Relaxed structures: Ag2SiTe3

Films of Ag2SiTe3 with (010) faces were cut to different thicknesses. Each has the bulk's composition, and bare surfaces. Indices refer to the conventional cell of the ordered crystal (Cc). The in-plane lattice was held at the bulk's, and all atoms relaxed.

Ag2SiTe3 (Cc), relaxed in r2SCAN:
{"group": "Cc", "cell": {"a": 7.523, "b": 13.532, "c": 7.471, "beta": 106.48}, "sites": [["Ag", "4a", 0.0068, 0.0929, 0.0014], ["Ag", "4a", 0.4886, 0.2381, 0.9851], ["Si", "4a", 0.4707, 0.0799, 0.4699], ["Te", "4a", 0.106, 0.2686, 0.871], ["Te", "4a", 0.1085, 0.4293, 0.3356], ["Te", "4a", 0.1266, 0.0843, 0.3886]]}

Ag2SiTe3 (Cc), relaxed in r2SCAN+D3(BJ)-ATM:
{"group": "Cc", "cell": {"a": 7.465, "b": 13.481, "c": 7.421, "beta": 106.26}, "sites": [["Ag", "4a", 0.0084, 0.094, 0.0056], ["Ag", "4a", 0.4864, 0.2364, 0.9807], ["Si", "4a", 0.4711, 0.08, 0.4699], ["Te", "4a", 0.1042, 0.2681, 0.8676], ["Te", "4a", 0.1113, 0.4299, 0.3353], ["Te", "4a", 0.1258, 0.0842, 0.3925]]}

The (010) surface of Ag2SiTe3 (Cc), 6.6 Å film, relaxed in r2SCAN:
12
Lattice="7.4689 0.0605 0 -2.1892 7.1965 0 0 0 17.7172" pbc="T T F"
Te 0.486 2.583 6.217
Te 2.523 6.173 6.577
Si 2.292 3.832 7.334
Ag 6.994 0.302 7.626
Te 4.26 2.913 8.524
Ag -0.428 3.753 8.564
Ag 4.401 0.185 9.153
Te -0.569 6.481 9.194
Ag 2.165 3.87 10.092
Si 7.121 0.264 10.383
Te -0.117 2.545 11.14
Te 3.125 6.211 11.5

The (010) surface of Ag2SiTe3 (Cc), 6.6 Å film, relaxed in PBEsol:
12
Lattice="7.4447 0.0009 0 -2.2388 7.1134 0 0 0 17.7172" pbc="T T F"
Te 0.449 2.509 6.203
Te 2.455 6.081 6.67
Si 2.221 3.73 7.447
Ag 6.966 0.299 7.647
Ag -0.428 3.698 8.518
Te 4.257 2.841 8.601
Te -0.584 6.397 9.116
Ag 4.414 0.141 9.2
Ag 2.124 3.855 10.07
Si 7.063 0.173 10.271
Te -0.148 2.524 11.047
Te 3.052 6.066 11.514

The (010) surface of Ag2SiTe3 (Cc), 6.6 Å film, relaxed in r2SCAN+D3(BJ)-ATM:
12
Lattice="7.4192 0.0737 0 -2.1614 7.1463 0 0 0 17.7172" pbc="T T F"
Te 0.488 2.548 6.197
Te 2.499 6.153 6.586
Si 2.268 3.812 7.339
Ag 6.952 0.304 7.621
Te 4.249 2.91 8.52
Ag -0.401 3.733 8.539
Ag 4.389 0.197 9.178
Te -0.541 6.446 9.197
Ag 2.161 3.841 10.096
Si 7.059 0.276 10.379
Te -0.13 2.543 11.131
Te 3.117 6.158 11.52

The (010) surface of Ag2SiTe3 (Cc), 6.6 Å film, relaxed in HSE06:
12
Lattice="7.4596 0.0659 0 -2.1814 7.2263 0 0 0 17.7172" pbc="T T F"
Te 0.442 2.729 6.265
Te 2.584 6.191 6.473
Si 2.389 3.863 7.199
Ag 7.091 0.268 7.346
Te 4.161 2.893 8.568
Ag -0.547 3.709 8.686
Ag 4.273 0.128 9.031
Te -0.659 6.473 9.149
Ag 2.27 3.848 10.371
Si 7.209 0.283 10.519
Te -0.055 2.545 11.244
Te 3.081 6.375 11.452

The (010) surface of Ag2SiTe3 (Cc), 13.3 Å film, relaxed in r2SCAN:
24
Lattice="7.4689 0.0605 0 -2.1892 7.1965 0 0 0 24.3594" pbc="T T F"
Te 0.376 2.67 6.281
Te 2.391 6.268 6.456
Si 2.216 3.952 7.295
Ag 6.854 0.28 7.433
Te 4.207 3.132 8.506
Ag -0.077 3.818 8.752
Ag 4.053 0.4 8.917
Te -0.788 6.519 9.115
Ag 2.427 3.171 10.567
Si 0.215 0.041 11.19
Te -0.155 2.523 11.238
Te 3.065 6.279 11.151
Te 3.58 2.553 13.122
Si 3.949 0.071 13.169
Te -0.669 6.249 13.209
Ag 6.162 3.201 13.792
Te 2.946 6.549 15.244
Ag 0.318 0.37 15.442
Ag 3.658 3.848 15.607
Te 0.473 3.102 15.853
Ag 3.12 0.25 16.926
Si 5.951 3.982 17.064
Te -1.343 6.238 17.903
Te 4.11 2.7 18.078

The (010) surface of Ag2SiTe3 (Cc), 13.3 Å film, relaxed in PBEsol:
24
Lattice="7.4447 0.0009 0 -2.2388 7.1134 0 0 0 24.3594" pbc="T T F"
Te 0.298 2.591 6.499
Te 2.325 6.085 6.659
Ag 6.785 0.221 7.576
Si 2.142 3.81 7.634
Te 4.288 3.001 8.599
Ag -0.228 3.799 8.904
Ag 4.072 0.339 9.024
Te -0.799 6.481 9.125
Ag 2.379 3.25 10.496
Si 0.24 0.05 11.205
Te 3.021 6.141 11.157
Te -0.125 2.543 11.353
Te 3.597 2.543 13.006
Si 3.962 0.051 13.154
Te -0.702 6.141 13.202
Ag 6.101 3.251 13.863
Te 2.923 6.482 15.234
Ag 0.35 0.339 15.335
Ag 3.494 3.8 15.455
Te 0.566 3.001 15.76
Si 5.864 3.81 16.725
Ag 3.063 0.221 16.784
Te -1.397 6.085 17.7
Te 4.021 2.592 17.861

The (010) surface of Ag2SiTe3 (Cc), 13.3 Å film, relaxed in r2SCAN+D3(BJ)-ATM:
24
Lattice="7.4192 0.0737 0 -2.1614 7.1463 0 0 0 24.3594" pbc="T T F"
Te 0.393 2.649 6.288
Te 2.375 6.261 6.48
Si 2.214 3.945 7.313
Ag 6.806 0.307 7.471
Te 4.207 3.143 8.531
Ag -0.059 3.779 8.767
Ag 4.032 0.426 8.958
Te -0.756 6.474 9.128
Ag 2.397 3.137 10.562
Si 0.207 0.02 11.197
Te -0.177 2.496 11.246
Te 3.051 6.21 11.153
Te 3.532 2.532 13.113
Si 3.917 0.057 13.162
Te -0.658 6.173 13.206
Ag 6.107 3.174 13.798
Te 2.953 6.511 15.232
Ag 0.322 0.389 15.401
Ag 3.651 3.815 15.593
Te 0.498 3.106 15.829
Ag 3.097 0.27 16.889
Si 5.923 3.982 17.046
Te -1.335 6.224 17.879
Te 4.102 2.686 18.072

The (010) surface of Ag2SiTe3 (Cc), 19.9 Å film, relaxed in r2SCAN:
36
Lattice="7.4689 0.0605 0 -2.1892 7.1965 0 0 0 31.0016" pbc="T T F"
Te 0.41 2.64 6.111
Te 2.354 6.306 6.399
Si 2.174 3.975 7.177
Ag 6.837 0.3 7.372
Te 4.134 3.126 8.428
Ag -0.403 3.843 8.424
Ag 4.037 0.389 8.899
Te -0.814 6.527 9.047
Ag 2.617 3.122 10.687
Te -0.052 2.6 10.973
Si 0.186 0.118 11.104
Te 3.055 6.341 11.163
Si 3.957 0.18 13.185
Te 3.775 2.661 13.174
Te -0.681 6.386 13.152
Ag 6.39 3.598 13.393
Te 2.793 6.443 15.257
Ag 0.141 0.054 15.431
Ag 2.781 3.682 15.57
Te 0.153 2.815 15.744
Ag 1.561 7.166 17.609
Te 4.148 2.818 17.85
Si -0.872 3.748 17.816
Te -1.054 6.229 17.827
Te 0.415 2.712 19.839
Si 2.826 3.746 19.898
Te 2.588 6.229 20.028
Ag 5.256 6.75 20.315
Te 4.015 2.959 21.954
Ag -0.792 3.957 22.103
Ag 4.426 0.275 22.577
Te -0.695 6.694 22.574
Ag 2.008 3.868 23.63
Si 7.003 0.407 23.825
Te -0.286 2.678 24.602
Te 3.05 6.269 24.891

The (010) surface of Ag2SiTe3 (Cc), 19.9 Å film, relaxed in PBEsol:
36
Lattice="7.4447 0.0009 0 -2.2388 7.1134 0 0 0 31.0016" pbc="T T F"
Te 0.424 2.545 6.405
Te 2.354 6.135 6.727
Ag 6.852 0.246 7.606
Si 2.181 3.821 7.62
Te 4.311 3.009 8.622
Ag -0.244 3.807 8.724
Ag 4.075 0.353 9.101
Te -0.792 6.458 9.208
Ag 2.409 3.197 10.51
Si 0.177 0.05 11.247
Te -0.133 2.538 11.172
Te 2.953 6.157 11.278
Te 3.602 2.64 13.053
Si 3.89 0.153 13.243
Te -0.791 6.269 13.328
Ag 6.148 3.516 13.474
Te 2.743 6.429 15.324
Ag 2.763 3.703 15.445
Ag 0.16 0.146 15.556
Te 0.14 2.871 15.677
Ag 1.307 7.072 17.528
Te 4.05 2.713 17.674
Si -0.951 3.71 17.758
Te -1.24 6.197 17.948
Te 0.35 2.6 19.724
Si 2.78 3.607 19.754
Te 2.47 6.096 19.829
Ag 5.012 6.754 20.491
Te 4.05 2.902 21.794
Ag -0.767 3.909 21.9
Ag 4.598 0.251 22.278
Te -0.531 6.565 22.379
Si 7.023 0.265 23.381
Ag 2.01 3.802 23.395
Te -0.249 2.578 24.275
Te 3.027 6.102 24.597

The (010) surface of Ag2SiTe3 (Cc), 19.9 Å film, relaxed in r2SCAN+D3(BJ)-ATM:
36
Lattice="7.4192 0.0737 0 -2.1614 7.1463 0 0 0 31.0016" pbc="T T F"
Te 0.382 2.657 6.114
Te 2.387 6.266 6.363
Si 2.191 3.946 7.145
Ag 6.804 0.35 7.383
Ag -0.555 3.762 8.437
Te 4.05 3.072 8.512
Ag 4.03 0.33 8.869
Te -0.791 6.46 9.035
Ag 2.594 3.331 10.819
Te -0.038 2.593 10.979
Si 0.218 0.117 11.09
Te 3.058 6.313 11.152
Te -0.641 6.299 13.123
Si 3.936 0.173 13.187
Te 3.748 2.646 13.233
Ag 6.362 3.529 13.414
Te 2.825 6.402 15.246
Ag 0.182 0.059 15.361
Ag 2.811 3.669 15.64
Te 0.196 2.792 15.756
Ag 1.572 7.066 17.588
Si -0.854 3.709 17.815
Te -1.043 6.182 17.768
Te 4.15 2.763 17.879
Te 0.429 2.703 19.85
Si 2.847 3.727 19.912
Te 2.59 6.203 20.022
Ag 5.223 6.941 20.183
Te 4 2.924 21.966
Ag -0.76 3.866 22.133
Te -0.74 6.609 22.49
Ag 4.236 0.226 22.565
Ag 2.014 3.886 23.619
Si 6.981 0.409 23.856
Te -0.242 2.656 24.638
Te 3.011 6.267 24.888

The (010) surface of Ag2SiTe3 (Cc), 19.9 Å film, relaxed in HSE06:
36
Lattice="7.4596 0.0659 0 -2.1814 7.2263 0 0 0 31.0016" pbc="T T F"
Te 0.339 2.894 6.048
Te 2.556 6.31 6.262
Si 2.28 4.007 7.011
Ag 7.033 0.465 7.138
Te 3.928 2.951 8.475
Ag -0.796 3.658 8.462
Ag 3.865 0.164 8.731
Te -0.939 6.428 8.986
Ag 2.704 3.529 10.907
Si 0.233 0.149 11.043
Te 0.071 2.625 10.952
Te 3.068 6.472 11.104
Te -0.644 6.418 13.071
Si 3.961 0.182 13.159
Te 3.847 2.653 13.266
Ag -0.975 3.509 13.377
Te 2.786 6.413 15.202
Ag -2.059 7.225 15.363
Ag 2.761 3.645 15.638
Te 0.147 2.767 15.8
Ag 1.664 7.155 17.625
Te -0.973 6.233 17.736
Si -0.859 3.762 17.842
Te 4.177 2.837 17.93
Te 0.429 2.826 19.898
Si 2.872 3.795 19.959
Te 2.71 6.271 20.049
Ag -2.116 7.11 20.094
Te 3.882 2.848 22.016
Ag -0.956 3.744 22.271
Ag 4.024 0.078 22.539
Te -0.892 6.532 22.527
Ag 2.212 4.045 23.864
Si 7.101 0.426 23.99
Te -0.083 2.664 24.74
Te 2.978 6.541 24.954
